Relaxed structures: Ni(001) on SrO-ended SrTiO3(001) (cubic perovskite structure)

The metal film is strained to fit the substrate, and the learned potential PET-MAD placed it. DFT then relaxed the substrate's upper half and the film's two nearest planes, with the rest of the film rigid.

The substrate's slab alone (45 O, 15 Sr and 15 Ti atoms), relaxed in r2SCAN+rVV10:
75
Lattice="3.8971 7.7941 0 -7.7941 3.8971 0 0 0 28.3457" pbc="T T F"
O -0.046 1.911 5.501
O -5.888 3.857 5.5
O -1.991 3.857 5.5
O 1.906 3.857 5.5
O -3.943 5.808 5.501
O -0.046 5.808 5.501
O -1.991 7.754 5.5
O 1.906 7.754 5.5
O -3.943 9.705 5.501
O -0.046 9.705 5.501
Ti -1.901 1.997 5.595
Ti -5.798 5.894 5.595
Ti -1.901 5.894 5.595
Ti 1.996 5.894 5.595
Ti -1.901 9.791 5.595
Sr -7.781 3.912 7.338
Sr -3.884 3.912 7.338
Sr 0.014 3.912 7.338
Sr -3.884 7.809 7.338
Sr 0.014 7.809 7.338
O -1.96 1.939 7.431
O -5.857 5.836 7.431
O -1.96 5.836 7.431
O 1.937 5.836 7.431
O -1.96 9.733 7.431
O -3.897 1.949 9.405
Ti -1.949 1.949 9.405
O 0 1.949 9.405
O -5.846 3.897 9.405
O -1.949 3.897 9.405
O 1.949 3.897 9.405
Ti -5.846 5.846 9.405
O -3.897 5.846 9.405
Ti -1.949 5.846 9.405
O 0 5.846 9.405
Ti 1.949 5.846 9.405
O -1.949 7.794 9.405
O 1.949 7.794 9.405
O -3.897 9.743 9.405
Ti -1.949 9.743 9.405
O -1.95 1.948 11.322
Sr -3.898 3.896 11.27
Sr -0.001 3.896 11.27
O -5.846 5.845 11.322
O -1.95 5.845 11.322
O 1.948 5.845 11.322
Sr -3.898 7.793 11.27
Sr -0.001 7.793 11.27
Sr 3.896 7.793 11.27
O -1.95 9.742 11.322
O -3.898 1.948 13.283
Ti -1.949 1.948 13.334
O -0.001 1.948 13.283
O -5.846 3.897 13.283
O -1.949 3.897 13.283
O 1.948 3.897 13.283
Ti -5.846 5.845 13.334
O -3.898 5.845 13.283
Ti -1.949 5.845 13.334
O -0.001 5.845 13.283
Ti 1.948 5.845 13.334
O -1.949 7.794 13.283
O 1.948 7.794 13.283
O -3.898 9.742 13.283
Ti -1.949 9.742 13.334
Sr -3.898 3.896 15.028
Sr -0.001 3.896 15.028
Sr -3.898 7.793 15.028
Sr -0.001 7.793 15.028
Sr 3.896 7.793 15.028
O -1.949 1.948 15.231
O -5.846 5.846 15.231
O -1.949 5.846 15.231
O 1.948 5.846 15.231
O -1.949 9.743 15.231

The strained film alone (52 Ni atoms), relaxed in r2SCAN+rVV10:
52
Lattice="3.8971 7.7941 0 -7.7941 3.8971 0 0 0 28.3457" pbc="T T F"
Ni -0.408 2.354 17.54
Ni -3.706 3.254 17.54
Ni 1.69 3.554 17.54
Ni -7.003 4.153 17.54
Ni -1.607 4.453 17.54
Ni -4.905 5.352 17.54
Ni 0.491 5.652 17.54
Ni -2.806 6.551 17.54
Ni 2.59 6.851 17.54
Ni -0.708 7.75 17.54
Ni -4.005 8.65 17.54
Ni 1.39 8.949 17.54
Ni -1.907 9.849 17.54
Ni -0.858 0.706 19.243
Ni -2.057 2.804 19.243
Ni -5.354 3.703 19.243
Ni 0.041 4.003 19.243
Ni -3.256 4.902 19.243
Ni 2.14 5.202 19.243
Ni -6.554 5.802 19.243
Ni -1.158 6.102 19.243
Ni -4.455 7.001 19.243
Ni 0.941 7.301 19.243
Ni -2.357 8.2 19.243
Ni -0.258 9.399 19.243
Ni -3.556 10.298 19.243
Ni -0.409 2.354 21.034
Ni -3.706 3.253 21.034
Ni 1.69 3.553 21.034
Ni -7.004 4.152 21.034
Ni -1.608 4.452 21.034
Ni -4.905 5.352 21.034
Ni 0.491 5.651 21.034
Ni -2.807 6.551 21.034
Ni 2.589 6.85 21.034
Ni -0.709 7.75 21.034
Ni -4.006 8.649 21.034
Ni 1.39 8.949 21.034
Ni -1.908 9.848 21.034
Ni -0.858 0.705 22.768
Ni -2.057 2.804 22.768
Ni -5.355 3.703 22.768
Ni 0.041 4.003 22.768
Ni -3.257 4.902 22.768
Ni 2.139 5.202 22.768
Ni -6.554 5.801 22.768
Ni -1.158 6.101 22.768
Ni -4.456 7 22.768
Ni 0.94 7.3 22.768
Ni -2.357 8.199 22.768
Ni -0.259 9.399 22.768
Ni -3.556 10.298 22.768
